Relaxed crystal structures

WPd72Si23 (P1), relaxed in r2SCAN:
{"group": "P1", "cell": {"a": 10.917, "b": 14.243, "c": 10.923, "alpha": 76.84, "beta": 115.42, "gamma": 77.95}, "sites": [["Pd", "1a", 0.8722, 0.1158, 0.0065], ["Pd", "1a", 0.1191, 0.5547, 0.3215], ["Pd", "1a", 0.3753, 0.4508, 0.6805], ["Pd", "1a", 0.6169, 0.2262, 0.6403], ["Pd", "1a", 0.8886, 0.2424, 0.6988], ["Pd", "1a", 0.1125, 0.4242, 0.6382], ["Pd", "1a", 0.3632, 0.3757, 0.9377], ["Pd", "1a", 0.632, 0.2804, 0.3807], ["Pd", "1a", 0.4112, 0.4283, 0.4552], ["Pd", "1a", 0.5615, 0.2434, 0.8661], ["Pd", "1a", 0.3097, 0.2905, 0.5735], ["Pd", "1a", 0.6904, 0.3748, 0.7642], ["Pd", "1a", 0.3743, 0.4475, 0.1781], ["Pd", "1a", 0.6275, 0.8835, 0.4953], ["Pd", "1a", 0.8761, 0.7823, 0.8442], ["Pd", "1a", 0.1203, 0.5521, 0.8196], ["Pd", "1a", 0.3835, 0.5765, 0.8619], ["Pd", "1a", 0.6142, 0.7573, 0.8053], ["Pd", "1a", 0.8613, 0.7093, 0.1023], ["Pd", "1a", 0.1327, 0.6272, 0.5618], ["Pd", "1a", 0.936, 0.7578, 0.6274], ["Pd", "1a", 0.0619, 0.5766, 0.038], ["Pd", "1a", 0.8111, 0.6246, 0.7386], ["Pd", "1a", 0.186, 0.7083, 0.9273], ["Pd", "1a", 0.8691, 0.7826, 0.3389], ["Pd", "1a", 0.1284, 0.2159, 0.6625], ["Pd", "1a", 0.3775, 0.1164, 0.0114], ["Pd", "1a", 0.6204, 0.8841, 0.9884], ["Pd", "1a", 0.8824, 0.9105, 0.0257], ["Pd", "1a", 0.1169, 0.0897, 0.9748], ["Pd", "1a", 0.3654, 0.0402, 0.272], ["Pd", "1a", 0.6347, 0.9589, 0.7302], ["Pd", "1a", 0.438, 0.0899, 0.7952], ["Pd", "1a", 0.5615, 0.9097, 0.2062], ["Pd", "1a", 0.313, 0.9588, 0.9074], ["Pd", "1a", 0.6863, 0.0408, 0.0914], ["Pd", "1a", 0.3708, 0.114, 0.5074], ["Pd", "1a", 0.6266, 0.551, 0.8279], ["Pd", "1a", 0.8772, 0.4492, 0.1793], ["Pd", "1a", 0.1229, 0.216, 0.158], ["Pd", "1a", 0.3813, 0.2425, 0.1905], ["Pd", "1a", 0.6149, 0.4231, 0.1408], ["Pd", "1a", 0.8613, 0.3707, 0.437], ["Pd", "1a", 0.1336, 0.2929, 0.8954], ["Pd", "1a", 0.9371, 0.4241, 0.9605], ["Pd", "1a", 0.0638, 0.2424, 0.3745], ["Pd", "1a", 0.8129, 0.2926, 0.0731], ["Pd", "1a", 0.1821, 0.3756, 0.2567], ["Pd", "1a", 0.867, 0.4493, 0.6683], ["Pd", "1a", 0.1258, 0.8854, 0.9923], ["Pd", "1a", 0.3766, 0.7812, 0.347], ["Pd", "1a", 0.6221, 0.5558, 0.3184], ["Pd", "1a", 0.883, 0.5759, 0.3617], ["Pd", "1a", 0.111, 0.7589, 0.3024], ["Pd", "1a", 0.3645, 0.7085, 0.6067], ["Pd", "1a", 0.6329, 0.6255, 0.0606], ["Pd", "1a", 0.4343, 0.758, 0.1265], ["Pd", "1a", 0.5566, 0.5734, 0.5385], ["Pd", "1a", 0.3105, 0.6252, 0.24], ["Pd", "1a", 0.685, 0.7084, 0.4277], ["Pd", "1a", 0.3715, 0.7828, 0.8402], ["Pd", "1a", 0.6247, 0.2178, 0.151], ["Pd", "1a", 0.8806, 0.1139, 0.5138], ["Pd", "1a", 0.12, 0.8839, 0.487], ["Pd", "1a", 0.3838, 0.9087, 0.5282], ["Pd", "1a", 0.613, 0.088, 0.4722], ["Pd", "1a", 0.8615, 0.0436, 0.7699], ["Pd", "1a", 0.1338, 0.9581, 0.2281], ["Pd", "1a", 0.9371, 0.0898, 0.2938], ["Pd", "1a", 0.0615, 0.9094, 0.7058], ["Pd", "1a", 0.8109, 0.9592, 0.4056], ["Pd", "1a", 0.1869, 0.0398, 0.5943], ["W", "1a", 0.6621, 0.401, 0.5115], ["Si", "1a", 0.3212, 0.2608, 0.8114], ["Si", "1a", 0.5706, 0.4065, 0.9167], ["Si", "1a", 0.4201, 0.2583, 0.4128], ["Si", "1a", 0.1773, 0.7405, 0.6898], ["Si", "1a", 0.8209, 0.5937, 0.9779], ["Si", "1a", 0.0692, 0.7409, 0.0799], ["Si", "1a", 0.9265, 0.5954, 0.5837], ["Si", "1a", 0.6772, 0.0765, 0.8515], ["Si", "1a", 0.3215, 0.9254, 0.1463], ["Si", "1a", 0.5713, 0.0735, 0.2472], ["Si", "1a", 0.428, 0.927, 0.7515], ["Si", "1a", 0.1779, 0.4084, 0.0205], ["Si", "1a", 0.8236, 0.2561, 0.3078], ["Si", "1a", 0.0706, 0.4075, 0.4151], ["Si", "1a", 0.9319, 0.2591, 0.9229], ["Si", "1a", 0.6757, 0.7399, 0.1875], ["Si", "1a", 0.3121, 0.5981, 0.4764], ["Si", "1a", 0.5707, 0.7397, 0.5825], ["Si", "1a", 0.4257, 0.5935, 0.0842], ["Si", "1a", 0.1783, 0.0709, 0.3565], ["Si", "1a", 0.8207, 0.9273, 0.6451], ["Si", "1a", 0.0728, 0.0713, 0.7513], ["Si", "1a", 0.926, 0.9265, 0.2502]]}

MnPd72Si23 (P1), relaxed in r2SCAN:
{"group": "P1", "cell": {"a": 10.911, "b": 14.257, "c": 10.91, "alpha": 77.02, "beta": 115.93, "gamma": 78.12}, "sites": [["Pd", "1a", 0.8722, 0.1158, 0.0065], ["Pd", "1a", 0.1224, 0.5516, 0.3239], ["Pd", "1a", 0.3749, 0.4465, 0.6866], ["Pd", "1a", 0.6225, 0.2196, 0.6518], ["Pd", "1a", 0.8896, 0.2366, 0.6941], ["Pd", "1a", 0.1133, 0.4202, 0.642], ["Pd", "1a", 0.3646, 0.373, 0.9432], ["Pd", "1a", 0.6345, 0.2733, 0.3864], ["Pd", "1a", 0.411, 0.4231, 0.4624], ["Pd", "1a", 0.5621, 0.2406, 0.8712], ["Pd", "1a", 0.3116, 0.2862, 0.5786], ["Pd", "1a", 0.6804, 0.376, 0.7636], ["Pd", "1a", 0.3773, 0.4417, 0.1861], ["Pd", "1a", 0.627, 0.8809, 0.4971], ["Pd", "1a", 0.879, 0.7791, 0.8483], ["Pd", "1a", 0.122, 0.5489, 0.8227], ["Pd", "1a", 0.3853, 0.5741, 0.8658], ["Pd", "1a", 0.615, 0.7551, 0.8074], ["Pd", "1a", 0.8638, 0.7072, 0.1049], ["Pd", "1a", 0.1331, 0.6225, 0.5641], ["Pd", "1a", 0.9365, 0.7534, 0.63], ["Pd", "1a", 0.0645, 0.5731, 0.0406], ["Pd", "1a", 0.8128, 0.6218, 0.7425], ["Pd", "1a", 0.1892, 0.7046, 0.931], ["Pd", "1a", 0.8713, 0.7796, 0.3408], ["Pd", "1a", 0.13, 0.2131, 0.6632], ["Pd", "1a", 0.378, 0.1127, 0.0138], ["Pd", "1a", 0.6218, 0.8804, 0.992], ["Pd", "1a", 0.8838, 0.9081, 0.0281], ["Pd", "1a", 0.116, 0.0866, 0.976], ["Pd", "1a", 0.3646, 0.0391, 0.2736], ["Pd", "1a", 0.6357, 0.9548, 0.7334], ["Pd", "1a", 0.4387, 0.0861, 0.7985], ["Pd", "1a", 0.5627, 0.9076, 0.2082], ["Pd", "1a", 0.3125, 0.9558, 0.9084], ["Pd", "1a", 0.6871, 0.0388, 0.0935], ["Pd", "1a", 0.3728, 0.1133, 0.5088], ["Pd", "1a", 0.6259, 0.5502, 0.8286], ["Pd", "1a", 0.8773, 0.4475, 0.1799], ["Pd", "1a", 0.1166, 0.2145, 0.1514], ["Pd", "1a", 0.3813, 0.2387, 0.1943], ["Pd", "1a", 0.6162, 0.4205, 0.1467], ["Pd", "1a", 0.8684, 0.3717, 0.4391], ["Pd", "1a", 0.1344, 0.2885, 0.8975], ["Pd", "1a", 0.9362, 0.421, 0.9632], ["Pd", "1a", 0.0641, 0.2396, 0.3737], ["Pd", "1a", 0.8134, 0.2895, 0.0773], ["Pd", "1a", 0.1833, 0.3708, 0.2599], ["Pd", "1a", 0.8713, 0.4442, 0.6775], ["Pd", "1a", 0.126, 0.8818, 0.9949], ["Pd", "1a", 0.3761, 0.7811, 0.3463], ["Pd", "1a", 0.6257, 0.5586, 0.317], ["Pd", "1a", 0.8873, 0.5745, 0.3631], ["Pd", "1a", 0.1149, 0.7545, 0.3084], ["Pd", "1a", 0.3632, 0.7067, 0.6069], ["Pd", "1a", 0.6341, 0.6231, 0.0602], ["Pd", "1a", 0.4328, 0.757, 0.1271], ["Pd", "1a", 0.5602, 0.5767, 0.54], ["Pd", "1a", 0.3165, 0.6204, 0.2459], ["Pd", "1a", 0.6874, 0.7079, 0.43], ["Pd", "1a", 0.3725, 0.78, 0.842], ["Pd", "1a", 0.6264, 0.2149, 0.1556], ["Pd", "1a", 0.8814, 0.1081, 0.5156], ["Pd", "1a", 0.121, 0.8814, 0.4901], ["Pd", "1a", 0.3833, 0.9076, 0.5286], ["Pd", "1a", 0.6151, 0.0832, 0.4773], ["Pd", "1a", 0.8636, 0.0393, 0.7725], ["Pd", "1a", 0.1331, 0.956, 0.23], ["Pd", "1a", 0.9367, 0.087, 0.2956], ["Pd", "1a", 0.0642, 0.9056, 0.7087], ["Pd", "1a", 0.8122, 0.9542, 0.4084], ["Pd", "1a", 0.1873, 0.0385, 0.5947], ["Mn", "1a", 0.6585, 0.4026, 0.5051], ["Si", "1a", 0.3223, 0.2579, 0.816], ["Si", "1a", 0.5731, 0.4046, 0.9213], ["Si", "1a", 0.4272, 0.2585, 0.4186], ["Si", "1a", 0.1774, 0.7368, 0.6909], ["Si", "1a", 0.8228, 0.5911, 0.9806], ["Si", "1a", 0.0743, 0.7362, 0.0861], ["Si", "1a", 0.9251, 0.5872, 0.588], ["Si", "1a", 0.6777, 0.0734, 0.8536], ["Si", "1a", 0.3213, 0.9247, 0.1468], ["Si", "1a", 0.5729, 0.0714, 0.2505], ["Si", "1a", 0.4281, 0.9242, 0.7533], ["Si", "1a", 0.1782, 0.4046, 0.0234], ["Si", "1a", 0.8243, 0.255, 0.3156], ["Si", "1a", 0.0729, 0.4047, 0.4174], ["Si", "1a", 0.9207, 0.2619, 0.9092], ["Si", "1a", 0.6759, 0.7357, 0.1906], ["Si", "1a", 0.3206, 0.5904, 0.484], ["Si", "1a", 0.5711, 0.7368, 0.5844], ["Si", "1a", 0.4292, 0.5875, 0.0922], ["Si", "1a", 0.1775, 0.0713, 0.3554], ["Si", "1a", 0.8232, 0.9228, 0.6485], ["Si", "1a", 0.0726, 0.07, 0.7519], ["Si", "1a", 0.9269, 0.9236, 0.2524]]}

MnPd72Si23 (P1), relaxed in PBEsol:
{"group": "P1", "cell": {"a": 10.841, "b": 14.198, "c": 10.838, "alpha": 77.45, "beta": 117.04, "gamma": 78.53}, "sites": [["Pd", "1a", 0.8722, 0.1158, 0.0065], ["Pd", "1a", 0.1213, 0.5553, 0.3192], ["Pd", "1a", 0.3728, 0.4464, 0.6859], ["Pd", "1a", 0.6227, 0.2237, 0.6482], ["Pd", "1a", 0.8868, 0.2401, 0.6843], ["Pd", "1a", 0.1122, 0.4223, 0.6438], ["Pd", "1a", 0.3636, 0.3783, 0.9425], ["Pd", "1a", 0.6354, 0.2727, 0.3848], ["Pd", "1a", 0.4085, 0.4247, 0.4623], ["Pd", "1a", 0.5659, 0.243, 0.8688], ["Pd", "1a", 0.3152, 0.2859, 0.5794], ["Pd", "1a", 0.6737, 0.382, 0.7553], ["Pd", "1a", 0.378, 0.441, 0.1882], ["Pd", "1a", 0.6253, 0.8852, 0.4917], ["Pd", "1a", 0.8774, 0.7792, 0.847], ["Pd", "1a", 0.1208, 0.5527, 0.8185], ["Pd", "1a", 0.3834, 0.5767, 0.859], ["Pd", "1a", 0.6146, 0.7566, 0.8098], ["Pd", "1a", 0.8633, 0.7121, 0.1037], ["Pd", "1a", 0.1318, 0.6219, 0.5606], ["Pd", "1a", 0.9318, 0.7551, 0.6276], ["Pd", "1a", 0.0682, 0.5753, 0.0384], ["Pd", "1a", 0.8159, 0.621, 0.7431], ["Pd", "1a", 0.1844, 0.709, 0.9251], ["Pd", "1a", 0.8711, 0.7798, 0.3411], ["Pd", "1a", 0.1286, 0.2178, 0.6575], ["Pd", "1a", 0.3759, 0.1134, 0.0118], ["Pd", "1a", 0.6221, 0.8846, 0.9886], ["Pd", "1a", 0.8825, 0.9106, 0.0211], ["Pd", "1a", 0.1149, 0.0887, 0.9769], ["Pd", "1a", 0.3638, 0.0442, 0.2718], ["Pd", "1a", 0.6342, 0.9542, 0.7293], ["Pd", "1a", 0.4336, 0.0879, 0.7955], ["Pd", "1a", 0.5652, 0.9105, 0.2051], ["Pd", "1a", 0.3156, 0.9549, 0.9094], ["Pd", "1a", 0.6823, 0.0438, 0.0877], ["Pd", "1a", 0.3732, 0.1144, 0.5084], ["Pd", "1a", 0.624, 0.5545, 0.8235], ["Pd", "1a", 0.8754, 0.4472, 0.1783], ["Pd", "1a", 0.1156, 0.2188, 0.1466], ["Pd", "1a", 0.3795, 0.2413, 0.1868], ["Pd", "1a", 0.6155, 0.4221, 0.1489], ["Pd", "1a", 0.8675, 0.3772, 0.4379], ["Pd", "1a", 0.1318, 0.2882, 0.8926], ["Pd", "1a", 0.9304, 0.4227, 0.9595], ["Pd", "1a", 0.0669, 0.2423, 0.3708], ["Pd", "1a", 0.8158, 0.2886, 0.0768], ["Pd", "1a", 0.1779, 0.376, 0.2538], ["Pd", "1a", 0.8684, 0.4445, 0.675], ["Pd", "1a", 0.1241, 0.8855, 0.9893], ["Pd", "1a", 0.374, 0.7812, 0.3452], ["Pd", "1a", 0.626, 0.5611, 0.3155], ["Pd", "1a", 0.8858, 0.577, 0.3555], ["Pd", "1a", 0.1142, 0.7561, 0.3106], ["Pd", "1a", 0.3629, 0.7118, 0.6057], ["Pd", "1a", 0.6336, 0.6217, 0.058], ["Pd", "1a", 0.4283, 0.7581, 0.1261], ["Pd", "1a", 0.5645, 0.579, 0.5379], ["Pd", "1a", 0.3198, 0.6193, 0.2471], ["Pd", "1a", 0.6818, 0.7133, 0.4238], ["Pd", "1a", 0.3733, 0.7799, 0.8434], ["Pd", "1a", 0.6243, 0.2191, 0.1505], ["Pd", "1a", 0.8803, 0.1079, 0.5142], ["Pd", "1a", 0.1211, 0.8857, 0.4863], ["Pd", "1a", 0.3823, 0.9105, 0.5219], ["Pd", "1a", 0.6154, 0.0852, 0.4794], ["Pd", "1a", 0.8634, 0.0444, 0.7712], ["Pd", "1a", 0.1318, 0.9555, 0.2263], ["Pd", "1a", 0.9319, 0.0888, 0.2928], ["Pd", "1a", 0.0679, 0.908, 0.7062], ["Pd", "1a", 0.8154, 0.9535, 0.409], ["Pd", "1a", 0.1831, 0.0436, 0.589], ["Mn", "1a", 0.6522, 0.4061, 0.4959], ["Si", "1a", 0.3258, 0.2595, 0.8186], ["Si", "1a", 0.5762, 0.4082, 0.9216], ["Si", "1a", 0.4231, 0.2608, 0.4126], ["Si", "1a", 0.1729, 0.7403, 0.6834], ["Si", "1a", 0.8263, 0.5919, 0.9836], ["Si", "1a", 0.0775, 0.7392, 0.0867], ["Si", "1a", 0.9191, 0.5885, 0.5816], ["Si", "1a", 0.6725, 0.0767, 0.8455], ["Si", "1a", 0.3237, 0.9257, 0.1492], ["Si", "1a", 0.5758, 0.0746, 0.2509], ["Si", "1a", 0.4236, 0.9249, 0.7485], ["Si", "1a", 0.1731, 0.4077, 0.016], ["Si", "1a", 0.8272, 0.2562, 0.3181], ["Si", "1a", 0.076, 0.4077, 0.4179], ["Si", "1a", 0.9141, 0.263, 0.9018], ["Si", "1a", 0.6708, 0.7392, 0.1828], ["Si", "1a", 0.3245, 0.5911, 0.4874], ["Si", "1a", 0.574, 0.7402, 0.5848], ["Si", "1a", 0.4247, 0.588, 0.0878], ["Si", "1a", 0.173, 0.0749, 0.3479], ["Si", "1a", 0.8267, 0.9239, 0.6512], ["Si", "1a", 0.076, 0.0737, 0.7517], ["Si", "1a", 0.9222, 0.9246, 0.2471]]}

WPd72Si23 (P1), relaxed in PBEsol:
{"group": "P1", "cell": {"a": 10.851, "b": 14.201, "c": 10.848, "alpha": 77.34, "beta": 116.73, "gamma": 78.39}, "sites": [["Pd", "1a", 0.8722, 0.1158, 0.0065], ["Pd", "1a", 0.1183, 0.5587, 0.3173], ["Pd", "1a", 0.3725, 0.4497, 0.6833], ["Pd", "1a", 0.6166, 0.2282, 0.6382], ["Pd", "1a", 0.8843, 0.2451, 0.6875], ["Pd", "1a", 0.111, 0.4253, 0.6411], ["Pd", "1a", 0.3631, 0.3806, 0.94], ["Pd", "1a", 0.6366, 0.2747, 0.3813], ["Pd", "1a", 0.406, 0.4291, 0.4598], ["Pd", "1a", 0.5657, 0.2449, 0.8649], ["Pd", "1a", 0.3133, 0.2887, 0.577], ["Pd", "1a", 0.6813, 0.3803, 0.7548], ["Pd", "1a", 0.3794, 0.4443, 0.1872], ["Pd", "1a", 0.6268, 0.887, 0.4909], ["Pd", "1a", 0.8756, 0.781, 0.8443], ["Pd", "1a", 0.1208, 0.5551, 0.8177], ["Pd", "1a", 0.383, 0.5789, 0.8568], ["Pd", "1a", 0.6143, 0.7579, 0.8088], ["Pd", "1a", 0.8615, 0.7138, 0.1017], ["Pd", "1a", 0.1316, 0.6259, 0.5596], ["Pd", "1a", 0.9324, 0.7583, 0.6263], ["Pd", "1a", 0.0671, 0.5779, 0.037], ["Pd", "1a", 0.8144, 0.623, 0.7399], ["Pd", "1a", 0.1825, 0.7122, 0.9233], ["Pd", "1a", 0.8697, 0.7823, 0.3396], ["Pd", "1a", 0.1272, 0.2194, 0.6586], ["Pd", "1a", 0.3754, 0.1164, 0.0102], ["Pd", "1a", 0.6218, 0.8876, 0.9863], ["Pd", "1a", 0.8826, 0.9122, 0.0202], ["Pd", "1a", 0.1152, 0.0916, 0.9759], ["Pd", "1a", 0.3652, 0.0452, 0.2709], ["Pd", "1a", 0.6344, 0.9567, 0.7279], ["Pd", "1a", 0.4335, 0.0906, 0.794], ["Pd", "1a", 0.5648, 0.9123, 0.204], ["Pd", "1a", 0.317, 0.957, 0.9095], ["Pd", "1a", 0.6826, 0.0453, 0.0869], ["Pd", "1a", 0.3729, 0.1148, 0.5083], ["Pd", "1a", 0.6255, 0.5541, 0.824], ["Pd", "1a", 0.8758, 0.4486, 0.1779], ["Pd", "1a", 0.1221, 0.2201, 0.1529], ["Pd", "1a", 0.3812, 0.2439, 0.1846], ["Pd", "1a", 0.6153, 0.4238, 0.1459], ["Pd", "1a", 0.8628, 0.3761, 0.4363], ["Pd", "1a", 0.1313, 0.2923, 0.8919], ["Pd", "1a", 0.9324, 0.4249, 0.9578], ["Pd", "1a", 0.0681, 0.2447, 0.3721], ["Pd", "1a", 0.8161, 0.2913, 0.0733], ["Pd", "1a", 0.1774, 0.3802, 0.2522], ["Pd", "1a", 0.8643, 0.4486, 0.667], ["Pd", "1a", 0.1246, 0.8885, 0.9881], ["Pd", "1a", 0.3749, 0.7815, 0.3461], ["Pd", "1a", 0.6241, 0.5601, 0.3163], ["Pd", "1a", 0.8833, 0.5785, 0.3552], ["Pd", "1a", 0.112, 0.7597, 0.3066], ["Pd", "1a", 0.3646, 0.7136, 0.6064], ["Pd", "1a", 0.633, 0.6233, 0.0588], ["Pd", "1a", 0.4298, 0.7588, 0.126], ["Pd", "1a", 0.5611, 0.5769, 0.5367], ["Pd", "1a", 0.3159, 0.6228, 0.2437], ["Pd", "1a", 0.6807, 0.7139, 0.4226], ["Pd", "1a", 0.3731, 0.7822, 0.8427], ["Pd", "1a", 0.6239, 0.2211, 0.1464], ["Pd", "1a", 0.8816, 0.1112, 0.5135], ["Pd", "1a", 0.1214, 0.8878, 0.4848], ["Pd", "1a", 0.3836, 0.9116, 0.5218], ["Pd", "1a", 0.615, 0.0877, 0.4765], ["Pd", "1a", 0.8618, 0.0478, 0.7693], ["Pd", "1a", 0.1331, 0.9573, 0.2252], ["Pd", "1a", 0.9333, 0.0909, 0.2915], ["Pd", "1a", 0.0669, 0.9106, 0.7048], ["Pd", "1a", 0.8155, 0.957, 0.4075], ["Pd", "1a", 0.1836, 0.045, 0.5891], ["W", "1a", 0.6518, 0.4048, 0.4977], ["Si", "1a", 0.3249, 0.262, 0.816], ["Si", "1a", 0.5745, 0.4091, 0.9194], ["Si", "1a", 0.4164, 0.2602, 0.4075], ["Si", "1a", 0.1738, 0.7432, 0.6835], ["Si", "1a", 0.8253, 0.5939, 0.9814], ["Si", "1a", 0.0741, 0.743, 0.0824], ["Si", "1a", 0.9217, 0.5948, 0.5799], ["Si", "1a", 0.6728, 0.0783, 0.845], ["Si", "1a", 0.3244, 0.9264, 0.1492], ["Si", "1a", 0.5755, 0.0762, 0.2486], ["Si", "1a", 0.4242, 0.927, 0.7476], ["Si", "1a", 0.1745, 0.4106, 0.0158], ["Si", "1a", 0.8285, 0.2564, 0.3119], ["Si", "1a", 0.0748, 0.4107, 0.4161], ["Si", "1a", 0.9241, 0.2607, 0.9138], ["Si", "1a", 0.671, 0.7428, 0.1804], ["Si", "1a", 0.3172, 0.5977, 0.4828], ["Si", "1a", 0.5742, 0.7432, 0.5836], ["Si", "1a", 0.4218, 0.5923, 0.0821], ["Si", "1a", 0.1747, 0.0747, 0.3493], ["Si", "1a", 0.826, 0.9266, 0.6498], ["Si", "1a", 0.0769, 0.0739, 0.7522], ["Si", "1a", 0.9225, 0.9268, 0.2462]]}

Pd72CuSi23 (P1), relaxed in r2SCAN:
{"group": "P1", "cell": {"a": 10.897, "b": 14.233, "c": 10.903, "alpha": 76.95, "beta": 115.69, "gamma": 78.05}, "sites": [["Pd", "1a", 0.8722, 0.1158, 0.0065], ["Pd", "1a", 0.1246, 0.55, 0.3257], ["Pd", "1a", 0.376, 0.447, 0.6831], ["Pd", "1a", 0.6244, 0.2205, 0.6531], ["Pd", "1a", 0.8899, 0.2378, 0.6934], ["Pd", "1a", 0.1145, 0.4209, 0.6411], ["Pd", "1a", 0.3647, 0.3732, 0.941], ["Pd", "1a", 0.633, 0.2806, 0.3879], ["Pd", "1a", 0.4194, 0.4234, 0.4599], ["Pd", "1a", 0.5624, 0.241, 0.8719], ["Pd", "1a", 0.3127, 0.2883, 0.5762], ["Pd", "1a", 0.6814, 0.3766, 0.7631], ["Pd", "1a", 0.3748, 0.4439, 0.181], ["Pd", "1a", 0.6265, 0.8814, 0.4961], ["Pd", "1a", 0.8781, 0.7802, 0.847], ["Pd", "1a", 0.1215, 0.5492, 0.8218], ["Pd", "1a", 0.3844, 0.5747, 0.8632], ["Pd", "1a", 0.6141, 0.7562, 0.8056], ["Pd", "1a", 0.8641, 0.7069, 0.105], ["Pd", "1a", 0.1329, 0.6226, 0.5626], ["Pd", "1a", 0.9357, 0.7542, 0.6285], ["Pd", "1a", 0.0634, 0.5739, 0.0397], ["Pd", "1a", 0.8125, 0.6233, 0.7416], ["Pd", "1a", 0.1878, 0.7055, 0.9287], ["Pd", "1a", 0.8709, 0.7803, 0.3397], ["Pd", "1a", 0.1298, 0.2149, 0.6606], ["Pd", "1a", 0.3781, 0.113, 0.0132], ["Pd", "1a", 0.6211, 0.8807, 0.9908], ["Pd", "1a", 0.8832, 0.9085, 0.0274], ["Pd", "1a", 0.1153, 0.0874, 0.9745], ["Pd", "1a", 0.364, 0.0396, 0.2725], ["Pd", "1a", 0.6349, 0.9562, 0.7316], ["Pd", "1a", 0.4384, 0.0873, 0.7971], ["Pd", "1a", 0.5624, 0.9078, 0.2073], ["Pd", "1a", 0.311, 0.957, 0.9062], ["Pd", "1a", 0.6865, 0.0395, 0.0929], ["Pd", "1a", 0.3718, 0.1147, 0.5069], ["Pd", "1a", 0.6251, 0.5517, 0.8263], ["Pd", "1a", 0.8768, 0.4483, 0.1796], ["Pd", "1a", 0.1167, 0.2152, 0.1506], ["Pd", "1a", 0.3821, 0.2396, 0.1945], ["Pd", "1a", 0.6149, 0.4216, 0.1423], ["Pd", "1a", 0.8667, 0.3736, 0.4392], ["Pd", "1a", 0.1355, 0.2886, 0.8973], ["Pd", "1a", 0.9362, 0.4215, 0.9637], ["Pd", "1a", 0.0621, 0.2404, 0.3719], ["Pd", "1a", 0.8129, 0.2899, 0.0764], ["Pd", "1a", 0.1844, 0.371, 0.2601], ["Pd", "1a", 0.8756, 0.4451, 0.6808], ["Pd", "1a", 0.1258, 0.8823, 0.9938], ["Pd", "1a", 0.3762, 0.7815, 0.3449], ["Pd", "1a", 0.6221, 0.5558, 0.3159], ["Pd", "1a", 0.8858, 0.5748, 0.3622], ["Pd", "1a", 0.1145, 0.7547, 0.3073], ["Pd", "1a", 0.3621, 0.7068, 0.6043], ["Pd", "1a", 0.6333, 0.6241, 0.059], ["Pd", "1a", 0.4331, 0.7574, 0.1257], ["Pd", "1a", 0.5623, 0.5762, 0.5389], ["Pd", "1a", 0.314, 0.6223, 0.2426], ["Pd", "1a", 0.687, 0.7073, 0.4285], ["Pd", "1a", 0.3712, 0.7809, 0.8396], ["Pd", "1a", 0.6267, 0.2154, 0.1579], ["Pd", "1a", 0.8788, 0.1109, 0.5136], ["Pd", "1a", 0.1205, 0.8822, 0.4888], ["Pd", "1a", 0.383, 0.9082, 0.5278], ["Pd", "1a", 0.6145, 0.0858, 0.4752], ["Pd", "1a", 0.8636, 0.0396, 0.7719], ["Pd", "1a", 0.1332, 0.9565, 0.2293], ["Pd", "1a", 0.9359, 0.0878, 0.2951], ["Pd", "1a", 0.0627, 0.9071, 0.7066], ["Pd", "1a", 0.8116, 0.9553, 0.4072], ["Pd", "1a", 0.1866, 0.0395, 0.5936], ["Cu", "1a", 0.6694, 0.4029, 0.5159], ["Si", "1a", 0.3223, 0.2583, 0.8141], ["Si", "1a", 0.573, 0.4052, 0.918], ["Si", "1a", 0.4293, 0.2601, 0.4189], ["Si", "1a", 0.1767, 0.7372, 0.6892], ["Si", "1a", 0.8217, 0.5919, 0.9792], ["Si", "1a", 0.0726, 0.7372, 0.0843], ["Si", "1a", 0.9252, 0.5879, 0.5871], ["Si", "1a", 0.6775, 0.0745, 0.8525], ["Si", "1a", 0.3206, 0.9256, 0.1449], ["Si", "1a", 0.5719, 0.0717, 0.2497], ["Si", "1a", 0.4277, 0.9253, 0.7521], ["Si", "1a", 0.178, 0.4047, 0.0229], ["Si", "1a", 0.8216, 0.258, 0.3146], ["Si", "1a", 0.0716, 0.4039, 0.4171], ["Si", "1a", 0.921, 0.2621, 0.9089], ["Si", "1a", 0.6761, 0.7356, 0.1906], ["Si", "1a", 0.3224, 0.5901, 0.4811], ["Si", "1a", 0.5702, 0.7364, 0.5831], ["Si", "1a", 0.4285, 0.5891, 0.0893], ["Si", "1a", 0.177, 0.0719, 0.3548], ["Si", "1a", 0.8217, 0.9242, 0.6464], ["Si", "1a", 0.0709, 0.072, 0.7495], ["Si", "1a", 0.9267, 0.9245, 0.2515]]}
